Relaxed structures from a DFT study of W on Al's site in YAl3N4 (Cm)

They can include metastable forms and reference structures, such as a clean host or a free molecule. Learned potentials proposed many of the starting structures, and made any amorphous part.

A periodic cell (Al53N72WY18, charge -1, atomic moments summing to 1.6 μB), relaxed in r2SCAN:
144
Lattice="-6.4205 -3.2708 -10.0826 -5.9223 -11.4476 0.0128 -11.8446 6.5415 0.0256" pbc="T T T"
Y -12.201 -4.892 -10.058
Y -24.148 -8.157 -9.993
Y -18.232 -6.528 -10.048
Y -18.166 -3.293 -10.044
Y -12.209 -1.649 -10.006
N -12.228 -9.778 -8.766
N -12.242 -6.588 -8.768
N -9.623 -1.459 -8.8
N -12.216 -13.023 -8.724
N -18.154 -8.161 -8.697
N -9.601 -5.068 -8.747
N -18.111 -4.91 -8.676
N -12.072 -3.29 -8.654
N -18.125 -1.638 -8.708
N -12.251 0.05 -8.73
N -18.145 1.592 -8.729
N -15.484 -9.76 -8.63
N -21.414 -8.177 -8.58
N -9.523 -8.237 -8.594
N -15.463 -6.53 -8.6
N -21.373 -4.902 -8.591
N -15.431 -3.268 -8.593
N -15.457 -0.012 -8.597
Al -10.51 -13.045 -8.001
Al -10.532 -9.824 -7.996
Al -16.436 -8.154 -7.972
Al -10.535 -6.598 -8.027
Al -16.394 -4.903 -7.955
Al -16.408 -1.642 -7.966
Al -10.53 0.063 -8.024
Al -16.434 1.598 -7.997
Al -10.242 -3.267 -7.881
Al -7.894 -1.56 -7.78
Al -13.719 -9.777 -7.653
Al -7.868 -4.955 -7.746
Al -19.63 -8.172 -7.575
Al -13.688 -6.538 -7.625
Al -19.606 -4.912 -7.583
Al -13.606 -3.274 -7.608
Al -19.608 -1.666 -7.592
Al -13.691 0.005 -7.596
N -8.331 -3.254 -7.226
N -13.626 -11.422 -6.675
N -7.679 -6.553 -6.672
N -13.595 -8.168 -6.628
N -19.492 -6.534 -6.588
N -13.535 -4.907 -6.63
N -19.474 -3.282 -6.593
N -13.532 -1.64 -6.62
N -13.585 1.637 -6.604
N -11.095 -6.55 -6.162
N -5.171 -1.52 -6.177
N -17.028 1.528 -6.164
N -11.097 -9.797 -6.14
N -16.99 -8.177 -6.104
N -16.955 -4.907 -6.093
N -16.983 -1.652 -6.103
N -11.071 0.008 -6.15
N -10.986 -3.268 -6.017
Al -12.013 -11.405 -5.636
Al -11.973 -8.166 -5.618
Al -6.072 -6.586 -5.639
Al -17.855 -6.531 -5.584
Al -11.904 -4.871 -5.6
Al -17.856 -3.284 -5.574
Al -11.898 -1.664 -5.592
Al -11.949 1.625 -5.612
W -5.718 -3.269 -5.332
Y -9.185 -6.561 -5.072
Y -8.847 -3.262 -5.069
Y -9.16 -9.859 -5.041
Y -15.066 -8.177 -4.993
Y -15.018 -4.897 -5.011
Y -3.23 -1.711 -5.001
Y -15.036 -1.609 -5.02
Y -9.165 0.019 -5.038
Y -15.091 1.69 -4.986
N -8.918 -11.473 -3.684
N -8.97 -8.197 -3.727
N -14.858 -6.535 -3.667
N -9.041 -4.943 -3.728
N -14.889 -3.251 -3.67
N -9.004 -1.603 -3.697
N -14.854 0.017 -3.659
N -8.9 1.637 -3.668
N -14.522 3.25 -3.677
N -12.209 -8.168 -3.574
N -6.299 -6.535 -3.574
N -6.604 -3.283 -3.583
N -6.287 -0.013 -3.578
N -18.012 -6.508 -3.526
N -12.244 -4.903 -3.545
N -18.124 -3.263 -3.541
N -12.223 -1.632 -3.536
N -12.072 1.582 -3.548
Al -7.271 -8.17 -2.98
Al -7.359 -4.94 -2.953
Al -12.889 3.253 -2.973
Al -13.167 -6.54 -2.93
Al -19.066 -4.907 -2.912
Al -13.186 -3.264 -2.925
Al -7.315 -1.61 -2.916
Al -13.148 -0.003 -2.926
Al -7.209 1.634 -2.921
Al -10.453 -8.177 -2.604
Al -10.481 -4.892 -2.601
Al -16.365 -3.259 -2.557
Al -10.457 -1.647 -2.59
Al -16.343 0.007 -2.569
Al -4.503 -0.024 -2.617
Al -16.303 -6.513 -2.528
Al -10.36 1.596 -2.549
Al -3.738 -3.294 -2.256
N -10.335 -9.824 -1.652
N -10.356 -6.547 -1.61
N -16.244 -4.882 -1.55
N -4.277 -4.944 -1.562
N -10.32 -3.267 -1.583
N -16.225 -1.621 -1.574
N -4.29 -1.63 -1.615
N -10.259 -0.021 -1.566
N -10.323 3.258 -1.577
N -7.835 -8.137 -1.13
N -13.778 -6.543 -1.057
N -7.869 -4.911 -1.092
N -1.861 0.04 -1.072
N -13.824 3.242 -1.097
N -13.742 -3.279 -1.048
N -7.769 -1.632 -1.037
N -13.675 -0.042 -1.033
N -7.76 1.636 -1.036
Al -8.727 -9.761 -0.62
Al -8.751 -6.531 -0.579
Al -8.705 -3.254 -0.556
Al -14.64 -4.898 -0.532
Al -14.62 -1.647 -0.537
Al -2.748 -1.566 -0.519
Al -8.655 -0.003 -0.529
Al -8.693 3.25 -0.534
Al -14.583 1.519 -0.437
Y -5.91 -4.897 -0.088
Y -5.921 -8.156 -0.031
Y -11.846 -6.515 0.01
Y -11.868 3.246 0.001

A periodic cell (Al26N36WY9, atomic moments summing to 0.9 μB), relaxed in r2SCAN:
72
Lattice="0 -9.8123 0 9.1326 0 5.0285 -8.6343 -4.9061 5.0669" pbc="T T T"
Y -0.027 -9.814 0.027
N 0.165 -8.136 1.315
N 0.156 -1.688 1.3
N 0.117 -4.912 1.364
Al 1.843 -8.15 2.075
Al 1.826 -4.907 2.103
Al 1.831 -1.672 2.067
Al -1.31 -8.15 2.433
Al -1.398 -4.911 2.439
Al -1.315 -1.672 2.423
N -1.138 -9.822 3.278
N 4.682 -8.163 3.444
N -1.275 -6.525 3.448
N 4.689 -4.901 3.446
N -1.278 -3.298 3.442
N 4.672 -1.634 3.45
N 1.189 -8.059 3.94
N 1.175 -1.762 3.913
N -4.575 -9.807 4.016
N 7.174 -9.805 3.966
N -4.661 -6.526 3.98
N 7.179 -6.54 3.963
N 1.258 -4.909 3.973
N -4.659 -3.269 3.978
N 7.168 -3.257 3.961
Al -5.496 -11.434 4.522
Al -5.493 -8.176 4.522
Al 6.288 -8.173 4.49
Al 0.329 -6.483 4.478
Al -5.549 -4.896 4.49
Al 6.287 -4.902 4.475
Al 0.325 -3.335 4.468
Al 6.282 -1.627 4.492
W 0.519 -9.811 4.736
Y 3.127 -11.391 5.037
Y -2.567 -9.803 5
Y 3.152 -8.227 5.039
Y -2.743 -13.067 5.071
Y -2.749 -6.528 5.073
Y 3.195 -4.902 5.058
N -2.576 -11.413 6.405
N 3.472 -9.81 6.444
N -2.582 -8.188 6.408
N 3.33 -6.564 6.386
N -2.593 -4.895 6.423
N 3.325 -3.241 6.381
N -5.823 -11.436 6.546
N -5.821 -8.186 6.54
N 6.046 -8.151 6.508
N 0.073 -6.531 6.547
N 5.98 -4.904 6.487
N 0.075 -3.268 6.548
N 6.04 -1.657 6.506
N -5.847 -4.906 6.553
N 0.163 -9.797 6.663
Al 5.037 -6.551 7.129
Al 5.031 -3.253 7.126
Al -0.911 -11.493 7.191
Al 5.148 -9.809 7.15
Al -0.915 -8.114 7.194
Al -0.893 -4.898 7.174
Al -4.062 -11.426 7.524
Al -4.068 -8.184 7.529
Al 1.879 -6.54 7.522
Al -4.076 -4.901 7.536
Al 1.874 -3.26 7.515
Al 2.042 -9.806 7.577
N 2.038 -11.441 8.514
N 2.043 -8.171 8.516
N 1.971 -4.899 8.499
Y 0.495 -11.427 10.072
Y 0.489 -8.212 10.065

A periodic cell (Al53N72WY18, atomic moments summing to 0.9 μB), relaxed in r2SCAN:
144
Lattice="-6.4205 -3.2708 -10.0826 -5.9223 -11.4476 0.0128 -11.8446 6.5415 0.0256" pbc="T T T"
Y -12.306 -8.164 -10.067
Y -12.292 -4.902 -10.058
Y -12.299 -1.637 -10.064
Y -24.16 -8.18 -10.037
N -12.17 -13.031 -8.784
N -18.087 1.579 -8.767
N -12.201 -9.801 -8.722
N -18.123 -8.18 -8.702
N -12.181 -6.538 -8.714
N -18.11 -4.926 -8.704
N -12.165 -3.268 -8.708
N -18.112 -1.672 -8.706
N -12.188 0.005 -8.723
N -15.456 -9.802 -8.617
N -21.383 -8.18 -8.574
N -9.524 -8.192 -8.62
N -15.438 -6.544 -8.599
N -21.356 -4.897 -8.596
N -9.511 -4.918 -8.626
N -15.434 -3.282 -8.599
N -9.517 -1.62 -8.638
N -15.429 -0.023 -8.602
Al -10.494 -9.81 -7.988
Al -16.414 -8.176 -7.966
Al -22.335 -6.507 -7.998
Al -10.469 -6.543 -7.981
Al -16.404 -4.919 -7.968
Al -10.449 -3.267 -7.987
Al -16.405 -1.659 -7.971
Al -10.479 0.004 -7.987
Al -16.407 1.592 -8.006
Al -7.717 -4.941 -7.675
Al -7.723 -1.606 -7.68
Al -13.697 -9.79 -7.631
Al -19.607 -8.184 -7.593
Al -13.667 -6.532 -7.61
Al -19.596 -4.921 -7.597
Al -13.661 -3.272 -7.615
Al -19.611 -1.67 -7.615
Al -13.662 -0.008 -7.606
N -7.544 -3.273 -6.826
N -7.671 -6.58 -6.661
N -13.604 -11.418 -6.644
N -13.562 -8.164 -6.627
N -19.49 -6.551 -6.601
N -13.53 -4.896 -6.626
N -19.476 -3.292 -6.613
N -13.532 -1.648 -6.626
N -13.568 1.627 -6.617
N -5.222 -1.507 -6.18
N -17.063 1.501 -6.154
N -11.061 -9.781 -6.121
N -16.978 -8.185 -6.102
N -11.05 -6.532 -6.118
N -16.968 -4.928 -6.104
N -10.981 -3.266 -6.107
N -16.971 -1.678 -6.103
N -11.058 0.001 -6.124
Al -11.995 -11.368 -5.618
Al -11.943 -8.156 -5.605
Al -17.867 -6.552 -5.579
Al -11.909 -4.886 -5.602
Al -17.859 -3.301 -5.589
Al -11.912 -1.649 -5.602
Al -17.909 -0.089 -5.609
Al -11.946 1.63 -5.596
W -5.873 -3.273 -5.374
Y -8.974 -3.272 -5.108
Y -3.265 -1.696 -5.063
Y -9.13 -9.839 -5.033
Y -15.051 -8.176 -5.009
Y -9.136 -6.542 -5.026
Y -15.034 -4.9 -5.02
Y -15.035 -1.617 -5.02
Y -9.147 -0.011 -5.023
Y -15.107 1.693 -5.039
N -8.965 -11.489 -3.701
N -8.967 -8.191 -3.698
N -14.867 -6.532 -3.673
N -8.948 -4.88 -3.696
N -14.884 -3.259 -3.677
N -8.945 -1.669 -3.691
N -14.883 0.037 -3.692
N -8.94 1.627 -3.688
N -12.212 -8.171 -3.559
N -6.303 -6.558 -3.565
N -12.21 -4.896 -3.562
N -12.212 -1.633 -3.562
N -6.293 0.005 -3.562
N -12.168 1.624 -3.551
N -14.772 3.268 -3.633
N -18.094 -6.54 -3.537
N -18.144 -3.284 -3.549
N -6.219 -3.274 -3.445
Al -7.269 -8.199 -2.951
Al -13.169 -6.533 -2.932
Al -7.283 -4.965 -2.906
Al -19.105 -4.93 -2.929
Al -13.181 -3.264 -2.937
Al -7.278 -1.583 -2.901
Al -13.178 0.016 -2.947
Al -7.247 1.644 -2.937
Al -13.102 3.267 -2.923
Al -10.445 -8.178 -2.581
Al -16.346 -6.534 -2.56
Al -10.442 -4.887 -2.591
Al -16.368 -3.273 -2.568
Al -10.439 -1.654 -2.587
Al -16.35 0.001 -2.571
Al -4.505 -0.008 -2.587
Al -10.418 1.621 -2.576
Al -4.348 -3.275 -2.507
N -10.32 -9.816 -1.6
N -10.323 -6.532 -1.609
N -16.243 -4.901 -1.573
N -4.373 -4.924 -1.581
N -10.313 -3.271 -1.582
N -16.231 -1.632 -1.596
N -4.37 -1.63 -1.579
N -10.299 -0.015 -1.594
N -10.297 3.265 -1.606
N -7.839 -8.176 -1.088
N -13.741 -6.538 -1.057
N -7.823 -4.915 -1.061
N -13.746 -3.272 -1.063
N -7.811 -1.633 -1.054
N -13.729 -0.007 -1.069
N -1.891 0.001 -1.093
N -7.809 1.633 -1.068
N -13.739 3.262 -1.044
Al -8.709 -9.814 -0.569
Al -8.724 -6.544 -0.561
Al -14.629 -1.635 -0.558
Al -2.762 -1.631 -0.552
Al -8.698 3.267 -0.561
Al -14.635 -4.905 -0.549
Al -8.709 -3.271 -0.549
Al -8.702 0.001 -0.547
Al -14.613 1.615 -0.528
Y -5.901 -8.137 -0.032
Y -11.81 -6.54 0.022
Y -11.82 -3.283 0.023
Y -11.803 -0.029 0.016
Y -11.8 3.218 -0.002

A periodic cell (Al26N36WY9, charge +3), relaxed in HSE06:
72
Lattice="0 -9.8123 0 9.1326 0 5.0285 -8.6343 -4.9061 5.0669" pbc="T T T"
Y -0.019 -0.024 0.012
N 0.154 -8.182 1.346
N 0.135 -4.933 1.318
N 0.154 -1.681 1.344
Al 1.875 -8.208 1.999
Al 1.875 -1.655 1.997
Al 1.821 -4.931 2.096
Al -1.352 -8.096 2.388
Al -1.344 -4.933 2.428
Al -1.352 -1.77 2.387
N -1.248 -9.839 3.385
N 4.685 -4.933 3.443
N 4.668 -8.201 3.469
N -1.207 -6.553 3.456
N -1.207 -3.313 3.456
N 4.667 -1.666 3.468
N -4.764 -9.837 3.93
N 1.19 -11.418 3.975
N 1.19 -8.255 3.973
N -4.622 -6.534 3.987
N 1.294 -4.93 3.983
N -4.621 -3.326 3.987
N 7.191 -0.024 3.965
Al 6.307 -8.196 4.445
Al 6.302 -4.93 4.446
Al 6.305 -1.664 4.446
W 0.307 -9.836 4.459
Al 0.339 -6.48 4.532
Al -5.537 -4.93 4.468
Al 0.339 -3.38 4.531
Al -5.5 -11.584 4.602
Al -5.499 -8.091 4.601
Y -2.798 -9.837 5.056
Y 3.193 -8.195 5.07
Y -2.716 -6.533 5.061
Y 3.234 -4.93 5.076
Y -2.716 -3.333 5.061
Y 3.193 -1.667 5.07
N -0.274 -9.839 6.213
N 3.487 -9.838 6.342
N -2.67 -11.482 6.367
N -2.671 -8.195 6.366
N 3.355 -6.58 6.4
N -2.573 -4.933 6.439
N 3.354 -3.281 6.401
N 6.062 -8.176 6.505
N 0.08 -6.581 6.519
N -5.826 -4.932 6.535
N 6.019 -4.93 6.498
N 0.081 -3.281 6.519
N 6.061 -1.685 6.505
N -5.832 -11.484 6.572
N -5.832 -8.191 6.57
Al -0.988 -11.541 7.125
Al 5.196 -9.837 7.052
Al -0.989 -8.133 7.124
Al 5.058 -6.552 7.141
Al 5.058 -3.309 7.141
Al -0.878 -4.93 7.177
Al -4.08 -11.477 7.549
Al -4.081 -8.202 7.548
Al 1.886 -6.575 7.522
Al -4.046 -4.933 7.548
Al 1.885 -3.292 7.522
Al 2.644 -9.839 7.932
N 2.073 -11.498 8.541
N 2.073 -8.18 8.542
N 1.97 -4.933 8.492
N -1.443 -11.468 8.976
N -1.444 -8.202 8.976
Y 0.495 -11.462 10.051
Y 0.494 -8.217 10.051

A periodic cell (Al26N36WY9, charge +2, net moment 1 μB), relaxed in HSE06:
72
Lattice="0 -9.8123 0 9.1326 0 5.0285 -8.6343 -4.9061 5.0669" pbc="T T T"
N 0.18 -8.123 1.299
N 0.141 -4.89 1.297
N 0.18 -1.654 1.301
Al 1.876 -8.146 2.012
Al 1.878 -1.631 2.009
Al 1.832 -4.889 2.077
Al -1.301 -8.071 2.385
Al -1.353 -4.89 2.398
Al -1.302 -1.707 2.387
N -1.181 -9.792 3.327
N -1.225 -6.495 3.429
N 4.698 -4.891 3.422
N -1.223 -3.284 3.43
N 4.669 -8.153 3.461
N 4.67 -1.63 3.459
N -4.723 -9.794 3.935
N 1.16 -8.113 3.925
N 1.163 -1.664 3.929
N -4.608 -6.492 3.967
N 1.303 -4.888 3.957
N -4.608 -3.285 3.967
Al 6.309 -8.151 4.444
Al 6.31 -4.889 4.426
Al 6.309 -1.626 4.443
W 0.414 -9.801 4.498
Al 0.343 -6.438 4.485
Al -5.523 -4.889 4.459
Al 0.342 -3.342 4.489
Al -5.474 -11.533 4.592
Al -5.475 -8.057 4.591
Y 3.15 -11.396 5.04
Y -2.735 -9.798 5.008
Y 9.128 -9.794 5.026
Y 3.142 -8.196 5.038
Y -2.707 -6.484 5.048
Y -2.706 -3.295 5.049
Y 3.242 -4.892 5.053
N -2.646 -11.431 6.343
N -0.186 -9.798 6.257
N 3.589 -9.796 6.341
N -2.646 -8.163 6.342
N 3.363 -6.558 6.364
N -2.571 -4.89 6.433
N 3.363 -3.224 6.365
N 6.108 -8.123 6.49
N 0.086 -6.533 6.506
N -5.823 -4.889 6.535
N 6.015 -4.888 6.462
N 0.087 -3.247 6.508
N 6.108 -1.653 6.49
N -5.813 -11.436 6.551
N -5.812 -8.155 6.55
Al 5.269 -9.794 7.029
Al -0.96 -11.489 7.106
Al -0.961 -8.101 7.106
Al 5.069 -6.524 7.108
Al 5.07 -3.253 7.11
Al -0.87 -4.889 7.167
Al -4.063 -11.432 7.528
Al -4.063 -8.164 7.527
Al 1.905 -6.535 7.497
Al -4.047 -4.891 7.541
Al 1.905 -3.247 7.499
Al 2.695 -9.796 7.898
N 2.105 -11.449 8.519
N 2.103 -8.144 8.519
N 1.988 -4.891 8.474
N -1.437 -14.7 9.023
N -1.434 -11.427 8.956
N -1.435 -8.16 8.957
Y 0.512 -11.412 10.017
Y 0.511 -8.18 10.019

A periodic cell (Al26N36WY9, charge +1), relaxed in HSE06:
72
Lattice="0 -9.8123 0 9.1326 0 5.0285 -8.6343 -4.9061 5.0669" pbc="T T T"
Y -0.004 -9.811 0.026
N 0.189 -8.132 1.317
N 0.133 -4.906 1.342
N 0.189 -1.677 1.319
Al 1.881 -8.147 2.034
Al 1.883 -1.661 2.031
Al 1.84 -4.905 2.087
Al -1.307 -8.122 2.402
Al -1.38 -4.907 2.422
Al -1.309 -1.689 2.404
N -1.1 -9.81 3.282
N 4.694 -8.165 3.435
N -1.266 -6.517 3.442
N 4.715 -4.908 3.428
N -1.265 -3.296 3.442
N 4.695 -1.653 3.434
N -4.581 -9.81 3.974
N 7.2 -9.81 3.965
N 1.143 -8.091 3.971
N -4.644 -6.532 3.959
N 1.282 -4.904 3.968
N -4.644 -3.278 3.958
N 1.145 -1.719 3.976
Al -5.487 -11.443 4.487
Al -5.489 -8.179 4.487
Al 6.312 -8.172 4.467
Al 0.317 -6.453 4.497
Al -5.533 -4.905 4.461
Al 6.317 -4.905 4.453
Al 0.315 -3.359 4.501
Al 6.313 -1.638 4.465
W 0.48 -9.817 4.591
Y 3.166 -11.417 5.013
Y -2.604 -9.818 4.981
Y 3.162 -8.21 5.01
Y 3.229 -4.908 5.042
Y -2.741 -13.091 5.063
Y -2.742 -6.536 5.064
N -2.548 -11.421 6.372
N 3.472 -9.814 6.376
N -2.547 -8.211 6.37
N 3.347 -6.571 6.356
N -2.57 -4.908 6.409
N 3.347 -3.245 6.357
N -5.801 -11.437 6.53
N 0.22 -9.815 6.546
N -5.8 -8.185 6.531
N 6.065 -8.159 6.498
N 0.092 -6.53 6.531
N 5.999 -4.905 6.471
N 0.092 -3.284 6.531
N 6.066 -1.652 6.497
N -5.821 -4.905 6.552
Al 5.143 -9.811 7.114
Al 5.053 -6.549 7.11
Al 5.053 -3.262 7.111
Al -0.88 -11.5 7.162
Al -0.881 -8.124 7.162
Al -0.875 -4.907 7.172
Al -4.027 -11.43 7.505
Al 2.056 -9.815 7.544
Al -4.026 -8.2 7.505
Al 1.896 -6.545 7.5
Al -4.04 -4.908 7.531
Al 1.896 -3.273 7.501
N 2.04 -11.444 8.486
N 2.04 -8.185 8.486
N 1.978 -4.909 8.49
N -1.421 -11.449 9.005
N -1.421 -8.172 9.006
Y 0.521 -11.425 10.063
Y 0.521 -8.197 10.065

A periodic cell (Al26N36WY9, net moment 1 μB), relaxed in HSE06:
72
Lattice="0 -9.8123 0 9.1326 0 5.0285 -8.6343 -4.9061 5.0669" pbc="T T T"
Y -0.029 -9.811 0.058
N 0.174 -8.13 1.334
N 0.135 -4.906 1.28
N 0.174 -1.681 1.333
N 2.794 -6.563 1.546
N 2.794 -3.248 1.545
Al 1.855 -8.17 2.098
Al 1.818 -4.905 2.085
Al 1.855 -1.639 2.097
Al -1.379 -8.085 2.335
Al -1.378 -1.73 2.334
Al -1.34 -4.907 2.409
N -1.836 -9.813 2.904
N -1.212 -6.527 3.424
N 4.703 -4.906 3.436
N -1.211 -3.288 3.423
N 4.653 -1.64 3.45
N 4.654 -8.171 3.451
N 1.263 -4.903 3.949
N 1.277 -8.14 3.963
N -4.601 -6.505 3.991
N -4.602 -3.307 3.991
N 1.27 -1.665 3.961
N -4.778 -9.812 4.204
Al 6.301 -8.13 4.41
Al 6.315 -4.904 4.435
Al 6.301 -1.679 4.409
Al 0.377 -6.512 4.466
Al -5.529 -4.906 4.501
Al 0.376 -3.298 4.467
Al -5.46 -11.544 4.678
Al -5.461 -8.08 4.677
W 0.65 -9.81 4.808
Y -2.649 -9.812 4.971
Y -2.686 -6.505 5.046
Y 3.197 -4.908 5.021
Y -2.686 -3.307 5.045
Y 3.256 -11.377 5.175
Y 3.257 -8.251 5.178
N -2.658 -11.457 6.346
N -2.658 -8.167 6.347
N 6.081 -7.98 6.333
N 6.082 -1.833 6.332
N -0.193 -9.811 6.441
N 3.339 -6.518 6.392
N -2.575 -4.905 6.435
N 3.338 -3.297 6.391
N 3.858 -9.817 6.499
N 0.08 -6.55 6.521
N -5.839 -4.905 6.547
N 6.026 -4.906 6.48
N 0.081 -3.26 6.521
Al 5.614 -9.813 6.989
Al -0.971 -11.497 7.118
Al -0.971 -8.126 7.118
Al 5.063 -6.508 7.098
Al 5.063 -3.304 7.097
Al -0.871 -4.905 7.173
Al -4.08 -11.449 7.529
Al -4.081 -8.176 7.528
Al 1.899 -6.546 7.531
Al -4.068 -4.906 7.536
Al 1.899 -3.269 7.531
Al 2.843 -9.814 7.976
N 2.143 -11.474 8.546
N 2.142 -8.155 8.544
N 1.966 -4.908 8.527
N -1.421 -11.429 8.948
N -1.422 -8.19 8.948
N -1.441 -4.904 9.026
Y 0.524 -11.442 10.016
Y 0.523 -8.181 10.016

A periodic cell (Al26N36WY9, charge -1, net moment 2 μB), relaxed in HSE06:
72
Lattice="0 -9.8123 0 9.1326 0 5.0285 -8.6343 -4.9061 5.0669" pbc="T T T"
Y -0.035 -9.811 0.089
N 0.128 -4.906 1.316
N 0.168 -8.128 1.367
N 0.17 -1.682 1.366
Al 1.875 -8.15 2.102
Al 1.831 -4.905 2.076
Al 1.874 -1.659 2.103
Al -3.717 -9.813 2.217
Al -1.426 -8.101 2.323
Al -1.425 -1.713 2.323
Al -1.352 -4.907 2.438
N -1.838 -9.813 2.872
N 4.692 -8.166 3.405
N -1.24 -6.543 3.437
N 4.724 -4.906 3.436
N -1.239 -3.271 3.436
N 4.691 -1.645 3.404
N 1.237 -4.903 3.94
N 1.339 -8.095 3.983
N -4.634 -6.521 3.97
N -4.634 -3.288 3.97
N 1.335 -1.71 3.985
N -4.516 -9.811 4.148
Al 6.308 -8.141 4.43
Al 6.307 -1.669 4.43
Al -5.451 -11.421 4.513
Al -5.451 -8.202 4.513
Al 0.371 -6.524 4.469
Al -5.544 -4.905 4.497
Al 6.328 -4.905 4.463
Al 0.371 -3.285 4.47
W 0.808 -9.809 4.841
Y -2.436 -9.812 4.996
Y 3.174 -4.908 4.991
Y -2.72 -6.542 5.054
Y -2.72 -3.272 5.053
Y 3.342 -11.385 5.169
Y 3.344 -8.243 5.171
N -2.564 -11.443 6.381
N -2.563 -8.184 6.383
N 5.992 -7.999 6.353
N 3.318 -6.492 6.386
N -2.568 -4.906 6.399
N 3.318 -3.324 6.385
N 5.993 -1.813 6.354
N -5.823 -11.442 6.549
N -5.823 -8.181 6.548
N 0.092 -6.54 6.534
N -5.833 -4.905 6.54
N 6.022 -4.906 6.494
N 0.092 -3.271 6.534
N 3.685 -9.816 6.582
N 0.095 -9.812 6.707
Al 5.037 -6.494 7.102
Al 5.037 -3.318 7.101
Al -0.892 -11.478 7.176
Al -0.892 -8.146 7.177
Al -0.871 -4.906 7.166
Al -4.049 -11.429 7.491
Al 2.087 -9.814 7.524
Al -4.05 -8.196 7.491
Al 1.881 -6.533 7.522
Al -4.058 -4.906 7.514
Al 1.881 -3.282 7.521
N 2.074 -11.451 8.498
N 2.075 -8.176 8.498
N 1.946 -4.907 8.545
N -1.403 -11.44 9.006
N -1.404 -8.18 9.007
N -1.433 -4.905 9.025
Y 0.544 -11.444 10.058
Y 0.543 -8.181 10.059

A periodic cell (Al26N36WY9, charge -2, net moment 1 μB), relaxed in HSE06:
72
Lattice="0 -9.8123 0 9.1326 0 5.0285 -8.6343 -4.9061 5.0669" pbc="T T T"
Y -0.034 -9.812 0.082
N 0.168 -8.122 1.344
N 0.123 -4.907 1.303
N 0.17 -1.691 1.343
Al 1.865 -8.146 2.117
Al 1.823 -4.905 2.071
Al 1.865 -1.662 2.116
Al -3.703 -9.813 2.228
Al -1.417 -8.099 2.315
Al -1.416 -1.716 2.313
Al -1.35 -4.907 2.431
N -1.82 -9.814 2.848
N 4.686 -8.168 3.405
N -1.243 -6.542 3.426
N 4.709 -4.906 3.444
N -1.242 -3.273 3.424
N 4.685 -1.641 3.403
N 1.222 -4.903 3.932
N 7.195 -9.811 3.962
N 1.366 -8.081 3.961
N -4.624 -6.519 3.972
N -4.625 -3.29 3.972
N 1.363 -1.726 3.961
N -4.465 -9.811 4.155
Al 6.294 -8.142 4.44
Al 0.379 -6.553 4.443
Al 0.378 -3.257 4.444
Al 6.293 -1.668 4.439
Al -5.432 -11.407 4.511
Al -5.432 -8.216 4.512
Al -5.541 -4.905 4.502
Al 6.317 -4.904 4.467
Y -2.335 -9.811 5.001
W 0.795 -9.812 4.967
Y 3.153 -4.91 4.993
Y -2.71 -13.075 5.052
Y -2.711 -6.548 5.055
Y 3.311 -11.38 5.167
Y 3.312 -8.249 5.167
N -2.586 -11.441 6.388
N -2.586 -8.184 6.39
N 6.003 -7.989 6.359
N 3.32 -6.489 6.387
N -2.571 -4.904 6.395
N 3.319 -3.329 6.386
N 6.002 -1.824 6.358
N -5.827 -11.435 6.543
N -5.826 -8.188 6.542
N 0.087 -6.54 6.547
N -5.835 -4.905 6.533
N 6.021 -4.906 6.494
N 0.087 -3.271 6.547
N 3.716 -9.816 6.581
N 0.042 -9.811 6.778
Al 5.037 -6.496 7.099
Al 5.037 -3.316 7.099
Al -0.914 -11.488 7.181
Al -0.915 -8.134 7.182
Al -0.875 -4.905 7.168
Al -4.067 -11.429 7.492
Al 2.087 -9.813 7.47
Al -4.067 -8.195 7.492
Al 1.886 -6.544 7.523
Al -4.066 -4.905 7.513
Al 1.885 -3.27 7.522
N 2.094 -11.443 8.501
N 2.095 -8.183 8.502
N 1.951 -4.907 8.543
N -1.417 -11.444 9.014
N -1.419 -8.176 9.014
Y 0.548 -11.441 10.038
Y 0.547 -8.184 10.038

A periodic cell (Al26N36WY9, charge -3), relaxed in HSE06:
72
Lattice="0 -9.8123 0 9.1326 0 5.0285 -8.6343 -4.9061 5.0669" pbc="T T T"
Y -0.046 -9.814 0.067
N 0.156 -8.115 1.318
N 0.106 -4.907 1.28
N 0.159 -1.701 1.317
Al 1.85 -8.14 2.103
Al 1.803 -4.906 2.053
Al 1.85 -1.671 2.103
Al -3.694 -9.813 2.253
Al -1.42 -8.098 2.303
Al -1.42 -1.721 2.302
Al -1.364 -4.908 2.41
N -1.81 -9.815 2.848
N 4.669 -8.171 3.394
N -1.257 -6.538 3.409
N 4.692 -4.908 3.427
N -1.257 -3.28 3.407
N 4.668 -1.643 3.392
N 1.354 -8.063 3.939
N 1.196 -4.903 3.916
N 1.354 -1.746 3.94
N 7.176 -9.811 3.954
N -4.642 -6.518 3.954
N -4.643 -3.291 3.954
N -4.431 -9.811 4.168
Al 6.272 -8.142 4.437
Al 0.361 -6.557 4.434
Al 0.361 -3.253 4.435
Al 6.271 -1.668 4.436
Al -5.44 -11.387 4.471
Al -5.441 -8.236 4.473
Al -5.562 -4.905 4.479
Al 6.297 -4.905 4.454
W 0.849 -9.811 4.927
Y -2.25 -9.813 5.038
Y -2.729 -6.546 5.037
Y 3.13 -4.909 4.972
Y -2.729 -3.266 5.035
Y 3.299 -11.355 5.175
Y 3.3 -8.272 5.177
N -2.621 -11.465 6.377
N -2.622 -8.163 6.377
N 6.007 -7.98 6.357
N 3.308 -6.478 6.374
N -2.599 -4.905 6.386
N 3.308 -3.337 6.372
N 6.007 -1.834 6.356
N -5.848 -11.432 6.525
N -5.845 -8.194 6.524
N 0.059 -6.538 6.538
N -5.857 -4.906 6.51
N 6.006 -4.907 6.482
N 0.059 -3.273 6.538
N 3.751 -9.816 6.601
N -0.091 -9.812 6.773
Al 5.023 -6.495 7.084
Al 5.023 -3.317 7.082
Al -0.948 -11.473 7.179
Al -0.949 -8.15 7.179
Al -0.9 -4.905 7.156
Al 1.995 -9.813 7.336
Al -4.094 -11.436 7.477
Al -4.093 -8.193 7.476
Al 1.867 -6.557 7.498
Al -4.097 -4.907 7.508
Al 1.866 -3.258 7.496
N 2.082 -11.435 8.47
N 2.083 -8.191 8.472
N 1.93 -4.907 8.521
N -1.446 -11.449 9.012
N -1.449 -8.171 9.012
Y 0.539 -11.434 10
Y 0.536 -8.193 9.999
